Relaxed crystal structures

InGa2AlO6 (Cm), relaxed in r2SCAN:
{"group": "Cm", "cell": {"a": 12.407, "b": 3.09, "c": 5.918, "beta": 103.32}, "sites": [["Ga", "2a", 0.0905, 0, 0.7946], ["Ga", "2a", 0.903, 0, 0.1984], ["In", "2a", 0.3335, 0, 0.6694], ["Al", "2a", 0.6434, 0, 0.3001], ["O", "2a", 0.1451, 0, 0.1114], ["O", "2a", 0.8193, 0, 0.9016], ["O", "2a", 0.4872, 0, 0.2511], ["O", "2a", 0.507, 0, 0.745], ["O", "2a", 0.8073, 0, 0.4009], ["O", "2a", 0.1543, 0, 0.5362]]}

InGaTe (P3m1), relaxed in r2SCAN:
{"group": "P3m1", "cell": {"a": 4.244, "c": 5.294}, "sites": [["In", "1a", 0, 0, 0], ["Ga", "1b", "1/3", "2/3", 0.3269], ["Te", "1c", "2/3", "1/3", 0.6263]]}

InGaTe (Imma), relaxed in r2SCAN:
{"group": "Imma", "cell": {"a": 4.182, "b": 4.979, "c": 16.565}, "sites": [["In", "4e", 0, 0.25, 0.1714], ["Ga", "4e", 0, 0.25, 0.9791], ["Te", "4e", 0, 0.25, 0.6309]]}

KGaTe (Imma), relaxed in r2SCAN:
{"group": "Imma", "cell": {"a": 4.421, "b": 4.829, "c": 18.462}, "sites": [["K", "4e", 0, 0.25, 0.1678], ["Ga", "4e", 0, 0.25, 0.9745], ["Te", "4e", 0, 0.25, 0.6212]]}

InGa2AlO6 (C2/c), relaxed in PBEsol:
{"group": "C2/c", "cell": {"a": 9.425, "b": 9, "c": 5.262, "beta": 98.13}, "sites": [["In", "4e", 0, 0.094, 0.25], ["Ga", "8f", 0.1833, 0.4077, 0.2959], ["Al", "4e", 0, 0.7231, 0.25], ["O", "8f", 0.106, 0.2631, 0.0768], ["O", "8f", 0.116, 0.1024, 0.6394], ["O", "8f", 0.1316, 0.4132, 0.6273]]}
